Relaxed structures from a DFT study of the etch step (*Si)SiH2(OH) + HCl(g) → *SiH + SiH2Cl(OH)(g) (HCl breaking the last Si-Si back bond) on Si(111), with one H on each top Si atom

They can include metastable forms, forms that only their symmetry keeps from distorting, and reference structures, such as a clean host or a free molecule. Many lattices were held, and may come from another functional. Learned potentials proposed many of the starting structures, and made any amorphous part.

A slab (1 Cl, 21 H, 1 O and 55 Si atoms), relaxed in r2SCAN+rVV10 with the first 27 atoms held:
78
Lattice="11.531 0 0 -5.7655 9.9861 0 0 0 27.5" pbc="T T F"
H 1.922 1.11 6
H 5.765 1.11 6
H 9.609 1.11 6
H 0 4.438 6
H 3.844 4.438 6
H 7.687 4.438 6
H -1.922 7.767 6
H 1.922 7.767 6
H 5.766 7.767 6
Si 1.922 1.11 7.496
Si 5.765 1.11 7.496
Si 9.609 1.11 7.496
Si 0 4.438 7.496
Si 3.844 4.438 7.496
Si 7.687 4.438 7.496
Si -1.922 7.767 7.496
Si 1.922 7.767 7.496
Si 5.766 7.767 7.496
Si 0 0 8.28
Si 3.844 0 8.28
Si 7.687 0 8.28
Si -1.922 3.329 8.28
Si 1.922 3.329 8.28
Si 5.766 3.329 8.28
Si -3.844 6.657 8.28
Si 0 6.657 8.28
Si 3.844 6.657 8.28
Si 0.002 -0.001 10.625
Si 3.844 -0.001 10.627
Si 7.688 0.001 10.629
Si -1.923 3.328 10.629
Si 1.923 3.33 10.629
Si 5.766 3.33 10.629
Si 0 6.657 10.628
Si 3.845 6.657 10.629
Si 7.686 6.657 10.627
Si 0.001 2.217 11.41
Si 3.845 2.218 11.411
Si 7.687 2.219 11.416
Si -1.922 5.548 11.412
Si 1.922 5.549 11.415
Si 5.767 5.548 11.418
Si -3.842 8.876 11.411
Si 0.001 8.876 11.412
Si 3.846 8.877 11.409
Si 0 2.21 13.759
Si 3.839 2.23 13.76
Si 7.691 2.224 13.769
Si 5.763 5.547 13.769
Si -1.929 5.55 13.761
Si 1.929 5.55 13.766
Si -3.841 8.874 13.759
Si 0.002 8.87 13.762
Si 3.849 8.876 13.756
Si 1.925 1.107 14.523
Si 5.764 1.107 14.506
Si 9.61 1.105 14.526
Si -0.002 4.434 14.499
Si 7.687 4.441 14.537
Si -1.922 7.768 14.529
Si 1.931 7.772 14.525
Si 5.769 7.768 14.526
Si 3.844 4.443 14.55
H 1.925 1.102 16.019
H 5.766 1.079 16.007
H 9.615 1.104 16.021
H -0.018 4.399 16
H 7.701 4.444 16.03
H -1.925 7.767 16.023
H 1.944 7.783 16.018
H 5.77 7.779 16.02
Si 3.817 4.391 16.899
H 5.213 2.628 17.162
H 2.5 3.835 17.32
H 0.197 5.626 17.349
O 5.081 3.521 17.496
H 3.96 5.757 17.453
Cl 0.311 6.508 18.278

A slab (1 Cl, 21 H, 1 O and 55 Si atoms), relaxed in r2SCAN+rVV10 with the first 27 atoms held:
78
Lattice="11.531 0 0 -5.7655 9.9861 0 0 0 27.5" pbc="T T F"
H 1.922 1.11 6
H 5.765 1.11 6
H 9.609 1.11 6
H 0 4.438 6
H 3.844 4.438 6
H 7.687 4.438 6
H -1.922 7.767 6
H 1.922 7.767 6
H 5.766 7.767 6
Si 1.922 1.11 7.496
Si 5.765 1.11 7.496
Si 9.609 1.11 7.496
Si 0 4.438 7.496
Si 3.844 4.438 7.496
Si 7.687 4.438 7.496
Si -1.922 7.767 7.496
Si 1.922 7.767 7.496
Si 5.766 7.767 7.496
Si 0 0 8.28
Si 3.844 0 8.28
Si 7.687 0 8.28
Si -1.922 3.329 8.28
Si 1.922 3.329 8.28
Si 5.766 3.329 8.28
Si -3.844 6.657 8.28
Si 0 6.657 8.28
Si 3.844 6.657 8.28
Si 0 0 10.626
Si 3.843 0.003 10.629
Si 7.688 0.001 10.628
Si 1.923 3.327 10.629
Si 5.764 3.329 10.632
Si 9.609 3.327 10.628
Si -0.001 6.656 10.622
Si 3.845 6.657 10.628
Si 7.687 6.656 10.627
Si 0.001 2.218 11.413
Si 3.844 2.22 11.428
Si 7.686 2.219 11.418
Si -1.921 5.547 11.407
Si 1.921 5.548 11.404
Si 5.767 5.547 11.418
Si -3.843 8.874 11.409
Si 0 8.874 11.403
Si 3.845 8.876 11.412
Si 1.919 5.547 13.748
Si 0 8.866 13.75
Si 0.001 2.218 13.763
Si 3.836 2.224 13.789
Si 7.693 2.224 13.772
Si -1.919 5.544 13.754
Si 5.768 5.546 13.77
Si -3.843 8.872 13.756
Si 3.845 8.874 13.762
Si 1.915 1.098 14.529
Si 5.769 1.097 14.505
Si 9.613 1.106 14.525
Si 0.003 4.438 14.522
Si 7.695 4.445 14.533
Si 3.837 4.453 14.528
Si -1.921 7.762 14.517
Si 1.923 7.762 14.517
Si 5.768 7.766 14.524
H 5.781 1.024 16.006
H 1.896 1.075 16.021
H 9.614 1.105 16.021
H 0.007 4.443 16.017
H 3.8 4.501 16.017
H 7.725 4.457 16.024
H -1.916 7.762 16.012
H 1.917 7.758 16.013
H 5.771 7.773 16.02
H 5.921 2.398 17.264
O 5.795 3.292 17.602
Cl 2.918 2.678 18.411
Si 4.74 3.538 18.82
H 4.561 4.996 18.921
H 5.196 2.937 20.09

A slab (1 Cl, 21 H, 1 O and 55 Si atoms), relaxed in r2SCAN+rVV10 with the first 27 atoms held:
78
Lattice="11.531 0 0 -5.7655 9.9861 0 0 0 27.5" pbc="T T F"
H 1.922 1.11 6
H 5.765 1.11 6
H 9.609 1.11 6
H 0 4.438 6
H 3.844 4.438 6
H 7.687 4.438 6
H -1.922 7.767 6
H 1.922 7.767 6
H 5.766 7.767 6
Si 1.922 1.11 7.496
Si 5.765 1.11 7.496
Si 9.609 1.11 7.496
Si 0 4.438 7.496
Si 3.844 4.438 7.496
Si 7.687 4.438 7.496
Si -1.922 7.767 7.496
Si 1.922 7.767 7.496
Si 5.766 7.767 7.496
Si 0 0 8.28
Si 3.844 0 8.28
Si 7.687 0 8.28
Si -1.922 3.329 8.28
Si 1.922 3.329 8.28
Si 5.766 3.329 8.28
Si -3.844 6.657 8.28
Si 0 6.657 8.28
Si 3.844 6.657 8.28
Si 0.004 0.002 10.625
Si 3.844 -0.001 10.628
Si 7.687 0 10.627
Si -1.922 3.328 10.628
Si 1.923 3.331 10.629
Si 5.767 3.327 10.629
Si -3.841 6.657 10.627
Si 0 6.657 10.628
Si 3.843 6.656 10.628
Si 0.002 2.219 11.412
Si 3.845 2.218 11.413
Si 7.689 2.218 11.417
Si -1.92 5.547 11.415
Si 1.921 5.549 11.419
Si 5.768 5.548 11.409
Si -3.843 8.875 11.414
Si -0.001 8.877 11.412
Si 3.848 8.877 11.402
Si 3.843 8.881 13.746
Si 0.003 2.222 13.761
Si 3.847 2.214 13.762
Si 7.689 2.217 13.769
Si -1.917 5.547 13.765
Si 1.921 5.549 13.771
Si 5.766 5.538 13.757
Si -3.834 8.874 13.767
Si -0.001 8.876 13.76
Si 1.922 1.108 14.524
Si 5.769 1.105 14.529
Si 9.616 1.108 14.522
Si 0.001 4.436 14.536
Si 3.843 4.433 14.53
Si 7.693 4.438 14.527
Si -1.915 7.762 14.533
Si 1.926 7.776 14.515
Si 5.763 7.764 14.503
H 1.921 1.106 16.019
H 5.766 1.098 16.024
H 9.618 1.096 16.017
H -0.006 4.426 16.029
H 7.695 4.444 16.022
H -1.916 7.764 16.026
H 1.941 7.822 16.004
H 5.748 7.76 16.008
Si 3.88 4.439 16.872
H 4.288 6.669 17.143
H 2.733 3.692 17.438
H 5.15 3.835 17.356
O 3.7 5.982 17.478
H 2.02 6.405 18.03
Cl 0.763 6.537 18.348

A slab (1 Cl, 21 H, 1 O and 55 Si atoms), relaxed in r2SCAN+rVV10 with the first 27 atoms held:
78
Lattice="11.531 0 0 -5.7655 9.9861 0 0 0 27.5" pbc="T T F"
H 1.922 1.11 6
H 5.765 1.11 6
H 9.609 1.11 6
H 0 4.438 6
H 3.844 4.438 6
H 7.687 4.438 6
H -1.922 7.767 6
H 1.922 7.767 6
H 5.766 7.767 6
Si 1.922 1.11 7.496
Si 5.765 1.11 7.496
Si 9.609 1.11 7.496
Si 0 4.438 7.496
Si 3.844 4.438 7.496
Si 7.687 4.438 7.496
Si -1.922 7.767 7.496
Si 1.922 7.767 7.496
Si 5.766 7.767 7.496
Si 0 0 8.28
Si 3.844 0 8.28
Si 7.687 0 8.28
Si -1.922 3.329 8.28
Si 1.922 3.329 8.28
Si 5.766 3.329 8.28
Si -3.844 6.657 8.28
Si 0 6.657 8.28
Si 3.844 6.657 8.28
Si 3.845 0.001 10.627
Si 7.688 0 10.628
Si 1.924 3.328 10.63
Si 5.765 3.328 10.629
Si 9.609 3.327 10.628
Si 0.002 6.658 10.628
Si 3.843 6.656 10.629
Si 7.685 6.659 10.625
Si -5.764 9.984 10.626
Si 0.002 2.216 11.41
Si 3.845 2.217 11.418
Si 7.687 2.219 11.415
Si -1.923 5.549 11.402
Si 1.921 5.547 11.418
Si 5.767 5.548 11.414
Si -3.841 8.877 11.411
Si 0.001 8.877 11.413
Si 3.846 8.876 11.412
Si -1.93 5.552 13.747
Si 0.004 2.204 13.759
Si 3.846 2.225 13.769
Si 7.688 2.218 13.766
Si 1.933 5.548 13.771
Si 5.762 5.548 13.763
Si -3.84 8.88 13.76
Si 0.004 8.878 13.762
Si 3.849 8.876 13.761
Si 1.929 1.108 14.535
Si 5.766 1.109 14.53
Si 9.61 1.107 14.524
Si -0.006 4.433 14.485
Si 7.688 4.439 14.521
Si -1.918 7.767 14.519
Si 1.927 7.771 14.525
Si 5.772 7.768 14.523
Si 3.848 4.438 14.553
H 1.922 1.101 16.028
H 5.773 1.098 16.024
H 9.615 1.106 16.019
H -0.049 4.402 15.986
H 7.702 4.446 16.017
H -1.919 7.755 16.015
H 1.933 7.78 16.019
H 5.778 7.779 16.017
Si 3.902 4.462 16.902
H -0.086 5.675 17.197
H 5.027 3.603 17.351
H 4.149 5.856 17.364
O 2.501 3.869 17.534
H 1.907 4.512 17.94
Cl 0.294 6.243 18.294

A slab (1 Cl, 21 H, 1 O and 55 Si atoms), relaxed in r2SCAN+rVV10 with the first 27 atoms held:
78
Lattice="11.531 0 0 -5.7655 9.9861 0 0 0 27.5" pbc="T T F"
H 1.922 1.11 6
H 5.765 1.11 6
H 9.609 1.11 6
H 0 4.438 6
H 3.844 4.438 6
H 7.687 4.438 6
H -1.922 7.767 6
H 1.922 7.767 6
H 5.766 7.767 6
Si 1.922 1.11 7.496
Si 5.765 1.11 7.496
Si 9.609 1.11 7.496
Si 0 4.438 7.496
Si 3.844 4.438 7.496
Si 7.687 4.438 7.496
Si -1.922 7.767 7.496
Si 1.922 7.767 7.496
Si 5.766 7.767 7.496
Si 0 0 8.28
Si 3.844 0 8.28
Si 7.687 0 8.28
Si -1.922 3.329 8.28
Si 1.922 3.329 8.28
Si 5.766 3.329 8.28
Si -3.844 6.657 8.28
Si 0 6.657 8.28
Si 3.844 6.657 8.28
Si 3.845 -0.001 10.628
Si 11.53 -0.001 10.626
Si 1.924 3.329 10.628
Si 5.766 3.328 10.629
Si 9.608 3.328 10.629
Si -0.002 6.657 10.627
Si 3.845 6.656 10.628
Si 7.686 6.656 10.628
Si 1.921 9.985 10.628
Si 0.002 2.218 11.41
Si 3.846 2.217 11.414
Si 7.688 2.217 11.415
Si -1.923 5.547 11.414
Si 1.92 5.549 11.408
Si 5.766 5.547 11.417
Si -3.844 8.877 11.41
Si 0.001 8.875 11.414
Si 3.844 8.875 11.412
Si -0.002 2.216 13.76
Si 3.854 2.225 13.764
Si 7.687 2.216 13.765
Si -1.928 5.549 13.765
Si 1.933 5.547 13.755
Si 5.763 5.542 13.768
Si -3.844 8.871 13.76
Si 0.002 8.873 13.764
Si 3.846 8.874 13.761
Si 1.927 1.109 14.509
Si 5.77 1.102 14.531
Si 9.61 1.106 14.524
Si 0.004 4.44 14.505
Si 7.686 4.434 14.532
Si -1.922 7.768 14.526
Si 1.926 7.765 14.524
Si 5.766 7.763 14.525
Si 3.843 4.439 14.551
H 1.921 1.111 16.012
H 5.777 1.092 16.024
H 9.616 1.106 16.019
H 0.002 4.413 16.005
H 7.69 4.432 16.027
H -1.934 7.773 16.019
H 1.938 7.76 16.02
H 5.766 7.771 16.02
Si 3.762 4.396 16.91
H 3.433 2.178 17.197
H 2.438 4.94 17.326
H 0.148 5.88 17.403
O 4.011 2.882 17.507
H 4.828 5.242 17.493
Cl -0.122 6.707 18.346

A slab (1 Cl, 21 H, 1 O and 55 Si atoms), relaxed in r2SCAN+rVV10 with the first 27 atoms held:
78
Lattice="11.531 0 0 -5.7655 9.9861 0 0 0 27.5" pbc="T T F"
H 1.922 1.11 6
H 5.765 1.11 6
H 9.609 1.11 6
H 0 4.438 6
H 3.844 4.438 6
H 7.687 4.438 6
H -1.922 7.767 6
H 1.922 7.767 6
H 5.766 7.767 6
Si 1.922 1.11 7.496
Si 5.765 1.11 7.496
Si 9.609 1.11 7.496
Si 0 4.438 7.496
Si 3.844 4.438 7.496
Si 7.687 4.438 7.496
Si -1.922 7.767 7.496
Si 1.922 7.767 7.496
Si 5.766 7.767 7.496
Si 0 0 8.28
Si 3.844 0 8.28
Si 7.687 0 8.28
Si -1.922 3.329 8.28
Si 1.922 3.329 8.28
Si 5.766 3.329 8.28
Si -3.844 6.657 8.28
Si 0 6.657 8.28
Si 3.844 6.657 8.28
Si 0.003 0.001 10.625
Si 3.843 -0.001 10.627
Si 7.688 0.002 10.628
Si -1.922 3.329 10.628
Si 1.921 3.329 10.629
Si 5.765 3.33 10.628
Si 0 6.656 10.628
Si 3.845 6.656 10.63
Si 7.687 6.656 10.627
Si 0 2.217 11.414
Si 3.844 2.218 11.411
Si 7.686 2.221 11.413
Si -1.922 5.548 11.413
Si 1.922 5.548 11.417
Si 5.767 5.548 11.418
Si -3.842 8.875 11.411
Si 0.001 8.876 11.408
Si 3.847 8.878 11.408
Si 0 2.217 13.763
Si 3.836 2.229 13.76
Si 7.69 2.227 13.764
Si -1.922 5.546 13.761
Si 1.922 5.536 13.77
Si 5.763 5.544 13.769
Si -3.841 8.874 13.76
Si -0.007 8.874 13.758
Si 3.856 8.883 13.756
Si 1.921 1.106 14.524
Si 5.764 1.112 14.504
Si 9.607 1.112 14.528
Si -0.005 4.432 14.529
Si 7.69 4.444 14.535
Si -1.923 7.762 14.528
Si 1.93 7.77 14.493
Si 5.769 7.765 14.526
Si 3.845 4.44 14.553
H 1.924 1.099 16.019
H 5.767 1.083 16.006
H 9.595 1.114 16.023
H -0.015 4.42 16.021
H 7.704 4.441 16.027
H -1.919 7.768 16.023
H 1.957 7.81 15.995
H 5.767 7.778 16.021
Si 3.852 4.371 16.902
H 5.361 2.708 17.174
H 2.597 3.708 17.35
H 1.071 7.001 17.332
O 5.199 3.61 17.468
H 3.899 5.745 17.453
Cl 0.408 6.47 18.298
